Relaxed structures from a DFT study of CO2 adsorbed on Mo(111)

They can include metastable forms and reference structures, such as a clean host or a free molecule. Learned potentials proposed many of the starting structures, and made any amorphous part.

A slab (CMo84O2), relaxed in rev-vdW-DF2 with the first 42 atoms held:
87
Lattice="11.7814 0 0 -5.8907 10.203 0 0 0 25" pbc="T T F"
Mo 9.257 0.486 6
Mo 1.683 1.943 6
Mo 5.891 3.401 6
Mo -1.683 4.859 6
Mo 2.525 6.316 6
Mo 6.732 7.774 6
Mo -0.841 9.231 6
Mo 6.732 0.972 6.909
Mo -0.841 2.429 6.909
Mo 3.366 3.887 6.909
Mo 7.574 5.344 6.909
Mo 0 6.802 6.909
Mo 4.208 8.26 6.909
Mo -3.366 9.717 6.909
Mo 0 0 7.818
Mo 4.208 1.458 7.818
Mo 8.415 2.915 7.818
Mo 0.842 4.373 7.818
Mo 5.049 5.83 7.818
Mo -2.525 7.288 7.818
Mo 1.683 8.745 7.818
Mo 9.257 0.486 8.727
Mo 1.683 1.943 8.727
Mo 5.891 3.401 8.727
Mo -1.683 4.859 8.727
Mo 2.525 6.316 8.727
Mo 6.732 7.774 8.727
Mo -0.841 9.231 8.727
Mo 6.732 0.972 9.636
Mo -0.841 2.429 9.636
Mo 3.366 3.887 9.636
Mo 7.574 5.344 9.636
Mo 0 6.802 9.636
Mo 4.208 8.26 9.636
Mo -3.366 9.717 9.636
Mo 0 0 10.545
Mo 4.208 1.458 10.545
Mo 8.415 2.915 10.545
Mo 0.842 4.373 10.545
Mo 5.049 5.83 10.545
Mo -2.525 7.288 10.545
Mo 1.683 8.745 10.545
Mo 9.26 0.487 11.468
Mo 1.683 1.942 11.47
Mo 5.888 3.403 11.472
Mo -1.685 4.856 11.467
Mo 2.525 6.32 11.463
Mo 6.732 7.773 11.467
Mo -0.838 9.235 11.465
Mo 0.007 6.808 12.325
Mo 6.728 0.966 12.401
Mo -0.836 2.427 12.4
Mo 3.356 3.881 12.408
Mo 7.574 5.346 12.399
Mo 4.205 8.255 12.401
Mo -3.368 9.701 12.405
Mo -0.001 0 13.296
Mo 4.192 1.456 13.302
Mo 8.407 2.911 13.296
Mo 0.83 4.391 13.273
Mo 5.044 5.82 13.298
Mo -2.508 7.282 13.273
Mo 1.672 8.739 13.295
Mo -1.688 4.858 14.223
Mo 9.236 0.472 14.277
Mo 1.667 1.97 14.285
Mo 5.882 3.392 14.284
Mo 2.507 6.293 14.267
Mo 6.749 7.767 14.281
Mo -0.87 9.213 14.266
Mo 6.716 0.955 15.024
Mo -0.838 2.447 15.021
Mo 3.323 3.883 15.043
Mo 7.589 5.359 15.023
Mo 0.003 6.811 15.029
Mo 4.195 8.247 15.016
Mo -3.376 9.681 15.036
Mo 4.195 1.451 15.741
Mo 8.401 2.897 15.738
Mo 5.044 5.83 15.738
Mo 5.878 10.197 15.737
Mo 1.697 8.768 15.762
Mo 0.798 4.355 15.869
Mo -2.545 7.248 15.869
C -0.5 6.238 17.055
O 0.155 5.268 17.622
O -1.55 6.755 17.626

A slab (CMo84O2), relaxed in rev-vdW-DF2 with the first 42 atoms held:
87
Lattice="11.7814 0 0 -5.8907 10.203 0 0 0 25" pbc="T T F"
Mo 9.257 0.486 6
Mo 1.683 1.943 6
Mo 5.891 3.401 6
Mo -1.683 4.859 6
Mo 2.525 6.316 6
Mo 6.732 7.774 6
Mo -0.841 9.231 6
Mo 6.732 0.972 6.909
Mo -0.841 2.429 6.909
Mo 3.366 3.887 6.909
Mo 7.574 5.344 6.909
Mo 0 6.802 6.909
Mo 4.208 8.26 6.909
Mo -3.366 9.717 6.909
Mo 0 0 7.818
Mo 4.208 1.458 7.818
Mo 8.415 2.915 7.818
Mo 0.842 4.373 7.818
Mo 5.049 5.83 7.818
Mo -2.525 7.288 7.818
Mo 1.683 8.745 7.818
Mo 9.257 0.486 8.727
Mo 1.683 1.943 8.727
Mo 5.891 3.401 8.727
Mo -1.683 4.859 8.727
Mo 2.525 6.316 8.727
Mo 6.732 7.774 8.727
Mo -0.841 9.231 8.727
Mo 6.732 0.972 9.636
Mo -0.841 2.429 9.636
Mo 3.366 3.887 9.636
Mo 7.574 5.344 9.636
Mo 0 6.802 9.636
Mo 4.208 8.26 9.636
Mo -3.366 9.717 9.636
Mo 0 0 10.545
Mo 4.208 1.458 10.545
Mo 8.415 2.915 10.545
Mo 0.842 4.373 10.545
Mo 5.049 5.83 10.545
Mo -2.525 7.288 10.545
Mo 1.683 8.745 10.545
Mo 9.262 0.488 11.47
Mo 1.684 1.941 11.474
Mo 5.885 3.401 11.466
Mo -1.68 4.856 11.451
Mo 2.526 6.315 11.466
Mo 6.73 7.781 11.469
Mo -0.84 9.231 11.468
Mo 6.731 0.97 12.409
Mo -0.831 2.411 12.396
Mo 3.364 3.883 12.405
Mo 7.564 5.334 12.373
Mo 0.006 6.804 12.381
Mo 4.208 8.264 12.404
Mo -3.372 9.714 12.414
Mo 0 0.022 13.318
Mo 4.192 1.441 13.306
Mo 8.415 2.903 13.289
Mo 0.837 4.357 13.283
Mo 5.051 5.84 13.288
Mo -2.53 7.285 13.282
Mo 1.674 8.749 13.295
Mo -1.674 4.845 14.126
Mo 9.238 0.51 14.296
Mo 1.664 2.005 14.324
Mo 5.867 3.382 14.267
Mo 2.527 6.292 14.279
Mo 6.756 7.788 14.276
Mo -0.884 9.215 14.272
Mo 6.713 0.972 15.033
Mo 3.411 3.886 15.029
Mo 7.557 5.334 14.978
Mo 0.01 6.827 14.99
Mo 4.202 8.266 15.014
Mo -0.868 2.394 15.121
Mo -3.37 9.692 15.05
Mo 5.051 5.837 15.741
Mo 1.691 8.746 15.743
Mo 4.2 1.44 15.756
Mo 8.374 2.974 15.775
Mo 0.792 4.47 15.787
Mo -2.474 7.105 15.819
Mo 5.898 10.169 15.768
C -1.104 4.663 16.787
O -1.683 3.443 16.983
O -1.768 5.705 17.225

A slab (CMo84O2), relaxed in rev-vdW-DF2 with the first 42 atoms held:
87
Lattice="11.7814 0 0 -5.8907 10.203 0 0 0 25" pbc="T T F"
Mo 9.257 0.486 6
Mo 1.683 1.943 6
Mo 5.891 3.401 6
Mo -1.683 4.859 6
Mo 2.525 6.316 6
Mo 6.732 7.774 6
Mo -0.841 9.231 6
Mo 6.732 0.972 6.909
Mo -0.841 2.429 6.909
Mo 3.366 3.887 6.909
Mo 7.574 5.344 6.909
Mo 0 6.802 6.909
Mo 4.208 8.26 6.909
Mo -3.366 9.717 6.909
Mo 0 0 7.818
Mo 4.208 1.458 7.818
Mo 8.415 2.915 7.818
Mo 0.842 4.373 7.818
Mo 5.049 5.83 7.818
Mo -2.525 7.288 7.818
Mo 1.683 8.745 7.818
Mo 9.257 0.486 8.727
Mo 1.683 1.943 8.727
Mo 5.891 3.401 8.727
Mo -1.683 4.859 8.727
Mo 2.525 6.316 8.727
Mo 6.732 7.774 8.727
Mo -0.841 9.231 8.727
Mo 6.732 0.972 9.636
Mo -0.841 2.429 9.636
Mo 3.366 3.887 9.636
Mo 7.574 5.344 9.636
Mo 0 6.802 9.636
Mo 4.208 8.26 9.636
Mo -3.366 9.717 9.636
Mo 0 0 10.545
Mo 4.208 1.458 10.545
Mo 8.415 2.915 10.545
Mo 0.842 4.373 10.545
Mo 5.049 5.83 10.545
Mo -2.525 7.288 10.545
Mo 1.683 8.745 10.545
Mo -0.839 9.23 11.423
Mo 9.252 0.487 11.467
Mo 1.683 1.95 11.462
Mo 5.892 3.394 11.47
Mo -1.684 4.864 11.471
Mo 2.522 6.321 11.471
Mo 6.736 7.772 11.46
Mo 6.735 0.956 12.417
Mo -0.852 2.427 12.395
Mo 3.361 3.887 12.401
Mo 7.573 5.333 12.401
Mo -0.004 6.805 12.417
Mo 4.214 8.253 12.392
Mo -3.365 9.714 12.384
Mo 11.777 0.004 13.281
Mo 4.215 1.457 13.293
Mo 8.397 2.904 13.304
Mo 0.828 4.396 13.301
Mo 5.047 5.823 13.293
Mo -2.518 7.286 13.308
Mo 1.685 8.736 13.293
Mo 9.235 0.458 14.294
Mo 1.665 1.961 14.267
Mo 5.861 3.379 14.291
Mo -1.694 4.865 14.295
Mo 2.515 6.344 14.301
Mo 6.739 7.762 14.268
Mo -0.844 9.233 14.252
Mo -0.856 2.423 15.01
Mo 3.346 3.876 15.024
Mo 7.563 5.346 15.027
Mo 4.252 8.254 15.02
Mo -3.424 9.734 15.002
Mo 6.773 1.045 15.127
Mo 0.003 6.741 15.133
Mo -0.005 0.013 15.749
Mo 5.045 5.825 15.742
Mo 4.154 1.423 15.757
Mo 8.434 2.938 15.767
Mo 0.845 4.33 15.765
Mo -2.581 7.295 15.754
Mo 1.753 8.649 15.766
C -0.399 9.331 16.302
O 5.549 0.295 16.984
O -0.095 8.194 16.97

A slab (CMo84O2), relaxed in rev-vdW-DF2 with the first 42 atoms held:
87
Lattice="11.7814 0 0 -5.8907 10.203 0 0 0 25" pbc="T T F"
Mo 9.257 0.486 6
Mo 1.683 1.943 6
Mo 5.891 3.401 6
Mo -1.683 4.859 6
Mo 2.525 6.316 6
Mo 6.732 7.774 6
Mo -0.841 9.231 6
Mo 6.732 0.972 6.909
Mo -0.841 2.429 6.909
Mo 3.366 3.887 6.909
Mo 7.574 5.344 6.909
Mo 0 6.802 6.909
Mo 4.208 8.26 6.909
Mo -3.366 9.717 6.909
Mo 0 0 7.818
Mo 4.208 1.458 7.818
Mo 8.415 2.915 7.818
Mo 0.842 4.373 7.818
Mo 5.049 5.83 7.818
Mo -2.525 7.288 7.818
Mo 1.683 8.745 7.818
Mo 9.257 0.486 8.727
Mo 1.683 1.943 8.727
Mo 5.891 3.401 8.727
Mo -1.683 4.859 8.727
Mo 2.525 6.316 8.727
Mo 6.732 7.774 8.727
Mo -0.841 9.231 8.727
Mo 6.732 0.972 9.636
Mo -0.841 2.429 9.636
Mo 3.366 3.887 9.636
Mo 7.574 5.344 9.636
Mo 0 6.802 9.636
Mo 4.208 8.26 9.636
Mo -3.366 9.717 9.636
Mo 0 0 10.545
Mo 4.208 1.458 10.545
Mo 8.415 2.915 10.545
Mo 0.842 4.373 10.545
Mo 5.049 5.83 10.545
Mo -2.525 7.288 10.545
Mo 1.683 8.745 10.545
Mo 6.732 7.771 11.426
Mo 9.257 0.489 11.467
Mo 1.683 1.943 11.466
Mo 5.892 3.409 11.468
Mo -1.687 4.864 11.472
Mo 2.527 6.316 11.467
Mo -0.843 9.231 11.463
Mo 6.731 0.974 12.397
Mo -0.846 2.433 12.404
Mo 3.368 3.88 12.403
Mo 7.569 5.345 12.416
Mo -0.002 6.796 12.399
Mo 4.21 8.25 12.397
Mo -3.367 9.706 12.401
Mo -0.002 0.002 13.275
Mo 4.198 1.46 13.29
Mo 8.41 2.93 13.301
Mo 0.838 4.372 13.298
Mo 5.059 5.828 13.307
Mo -2.535 7.275 13.303
Mo 1.677 8.746 13.286
Mo 9.277 0.5 14.283
Mo 1.646 1.93 14.284
Mo 5.882 3.414 14.3
Mo -1.69 4.885 14.303
Mo 2.524 6.296 14.282
Mo 6.721 7.783 14.278
Mo -0.834 9.22 14.272
Mo 6.727 0.969 15.009
Mo -0.849 2.437 15.031
Mo 3.36 3.885 15.029
Mo -0.006 6.804 15.029
Mo 4.132 8.271 15.005
Mo -3.317 9.76 15.015
Mo 7.604 5.261 15.129
Mo 4.211 1.457 15.75
Mo 0.844 4.372 15.748
Mo 1.664 8.748 15.748
Mo 8.418 2.867 15.768
Mo 5.015 5.84 15.757
Mo -2.543 7.294 15.771
Mo 5.897 10.138 15.779
C 6.846 7.686 16.399
O 7.375 6.55 16.944
O 6.491 8.651 17.209
